Relaxed surfaces of Y2CrC2 (Pnma)

Miller indices refer to the conventional cell with roughly a = 6.4 Å, b = 5.0 Å, c = 9.7 Å. A slab's termination, or an adsorbate's site, needn't be the most stable one. Unless it was free, the lattice is the bulk crystal's, which may come from another functional.

A (010) slab (24 C, 12 Cr and 24 Y atoms), relaxed in r2SCAN:
60
Lattice="6.4362 0 0 0 9.831 0 0 0 27.9892" pbc="T T F"
Y 5.308 0.588 7.65
Y 2.09 4.327 7.65
Cr 1.806 1.348 7.738
C 3.545 2.361 7.677
C 0.327 2.555 7.677
Cr 5.024 3.567 7.738
C 4.419 5.311 7.674
Y 6.178 7.05 7.741
Y 2.96 7.696 7.741
C 1.201 9.436 7.674
C 5.199 0.344 10.15
C 1.981 4.571 10.15
Y 3.464 2.107 10.191
Y 0.246 2.809 10.191
Y 4.372 5.466 10.189
Cr 1.443 6.306 10.16
C 6.147 7.264 10.185
C 2.929 7.482 10.185
Cr 4.661 8.441 10.16
Y 1.154 9.28 10.189
Y 5.271 0.548 12.722
Cr 1.772 1.388 12.745
C 3.504 2.36 12.73
C 0.286 2.555 12.73
Cr 4.99 3.527 12.745
Y 2.053 4.368 12.722
C 4.452 5.26 12.732
Y 6.218 7.042 12.713
Y 3 7.705 12.713
C 1.234 9.486 12.732
Cr 1.446 6.304 15.244
Cr 4.664 8.443 15.244
C 5.202 0.345 15.257
Y 3.436 2.126 15.276
Y 0.218 2.789 15.276
C 1.984 4.571 15.257
Y 4.383 5.463 15.268
C 6.15 7.276 15.259
C 2.932 7.471 15.259
Y 1.165 9.283 15.268
Y 5.282 0.551 17.801
Cr 1.775 1.39 17.829
C 3.507 2.349 17.804
C 0.289 2.567 17.804
Cr 4.994 3.525 17.829
Y 2.064 4.365 17.801
C 4.455 5.26 17.839
Y 6.19 7.022 17.798
Y 2.972 7.724 17.798
C 1.237 9.487 17.839
Y 3.476 2.135 20.249
Y 0.258 2.781 20.249
C 5.236 0.395 20.316
C 2.017 4.52 20.316
Y 4.346 5.504 20.339
Cr 1.412 6.264 20.251
C 6.11 7.276 20.312
C 2.892 7.471 20.312
Cr 4.63 8.483 20.251
Y 1.128 9.243 20.339

A (101) slab (16 C, 8 Cr and 16 Y atoms), relaxed in r2SCAN:
40
Lattice="5.0757 0 0 0 11.7505 0 0 0 25.1703" pbc="T T F"
Cr 3.807 0.226 7.722
Y 1.269 2.028 8.282
C 3.807 2.065 8.307
Y 3.807 8.21 8.472
C 3.807 5.507 8.691
Y 1.269 5.712 8.661
C 1.269 8.093 8.916
C 3.807 10.604 8.965
Cr 3.807 3.751 9.202
Y 1.269 10.556 9.202
C 1.269 0.942 10.614
Y 3.807 1.085 10.615
Cr 1.269 7.933 10.69
C 3.807 3.57 11.099
C 1.269 6.146 11.1
Y 1.269 3.443 11.229
Y 3.807 6.032 11.175
C 1.269 9.746 11.534
Y 3.807 9.499 11.62
Cr 1.269 11.568 12.095
Cr 3.807 3.708 13.074
Y 1.269 5.775 13.549
C 3.807 5.529 13.635
Y 3.807 0.082 13.94
Y 1.269 9.243 13.994
C 3.807 9.129 14.069
C 1.269 11.705 14.071
Cr 3.807 7.342 14.479
Y 1.269 2.439 14.555
C 3.807 2.582 14.556
Y 3.807 4.719 15.968
Cr 1.269 11.524 15.967
C 1.269 4.672 16.205
C 3.807 7.182 16.254
Y 3.807 9.563 16.509
C 1.269 9.768 16.478
Y 1.269 7.065 16.697
C 1.269 1.46 16.863
Y 3.807 1.498 16.888
Cr 1.269 3.299 17.447

A (011) slab (24 C, 12 Cr and 24 Y atoms), relaxed in r2SCAN:
60
Lattice="6.4362 0 0 0 11.064 0 0 0 28.5255" pbc="T T F"
Y 0.692 5.37 7.764
Y 2.527 10.902 7.764
C 1.275 1.497 8.6
C 1.945 7.028 8.6
Y 5.331 2.15 8.913
Y 4.325 7.682 8.912
Cr 1.841 3.035 9.29
Cr 1.378 8.567 9.29
C 3.592 3.829 9.708
C 0.317 4.059 9.741
C 6.064 9.361 9.708
C 2.902 9.591 9.741
Cr 5.043 4.898 10.227
Cr 4.612 10.43 10.227
Y 1.096 0.092 10.697
Y 2.123 5.624 10.697
C 5.22 0.935 11.002
C 4.436 6.467 11.002
Y 3.447 2.464 11.862
Y 6.209 7.996 11.862
Y 0.234 3.081 12.163
Y 2.985 8.613 12.163
C 1.998 4.634 12.988
C 1.221 10.166 12.988
Y 4.393 5.452 13.388
Y 5.262 10.984 13.388
Cr 1.765 0.651 13.77
Cr 1.454 6.183 13.77
C 3.492 1.509 14.218
C 6.163 7.041 14.218
C 0.274 1.695 14.307
C 2.945 7.227 14.307
Cr 4.984 2.553 14.755
Cr 4.672 8.084 14.756
Y 2.044 3.284 15.138
Y 1.175 8.816 15.138
C 4.44 4.102 15.538
C 5.216 9.634 15.538
Y 3.452 0.123 16.362
Y 6.203 5.655 16.362
Y 0.228 0.739 16.663
Y 2.991 6.271 16.664
C 2.001 2.268 17.524
C 1.218 7.8 17.524
Y 4.314 3.111 17.829
Y 5.341 8.643 17.829
Cr 1.394 3.838 18.299
Cr 1.825 9.37 18.299
C 6.12 4.676 18.784
C 2.846 4.906 18.818
C 3.535 10.208 18.784
C 0.374 10.438 18.818
Cr 5.059 0.169 19.236
Cr 4.596 5.701 19.236
Y 2.112 1.053 19.613
Y 1.107 6.585 19.613
C 4.493 1.707 19.925
C 5.163 7.239 19.925
Y 5.745 3.366 20.761
Y 3.91 8.898 20.762

A (100) slab (16 C, 8 Cr and 16 Y atoms), relaxed in r2SCAN:
40
Lattice="5.0757 0 0 0 9.831 0 0 0 28.4955" pbc="T T F"
Cr 3.807 1.272 7.775
Y 1.269 9.174 8.286
C 3.807 9.318 8.301
Y 1.269 2.563 9.178
C 3.807 2.594 9.192
Y 3.807 7.056 9.529
C 1.269 7.385 9.874
C 1.269 0.45 10.558
Y 3.807 0.506 10.641
Cr 3.807 3.523 10.845
Cr 1.269 8.538 11.238
C 3.807 5.295 11.3
Y 1.269 5.506 11.488
Y 1.269 2.14 12.412
C 3.807 2.383 12.361
C 1.269 7.523 12.949
Y 3.807 7.743 12.887
Y 3.807 4.397 13.776
C 1.269 4.609 13.843
Cr 3.807 1.42 14.084
Cr 1.269 6.335 14.411
Y 1.269 9.313 14.719
C 3.807 9.524 14.653
C 3.807 2.608 15.546
Y 1.269 2.828 15.608
Y 3.807 7.055 16.084
C 1.269 7.298 16.134
Y 3.807 0.591 17.008
C 1.269 0.38 17.196
Cr 3.807 3.622 17.258
Cr 1.269 8.439 17.65
Y 1.269 5.422 17.855
C 3.807 5.366 17.938
C 3.807 2.47 18.621
Y 1.269 2.141 18.967
C 1.269 7.51 19.304
Y 3.807 7.479 19.318
Y 3.807 4.258 20.21
C 1.269 4.403 20.195
Cr 1.269 6.188 20.72
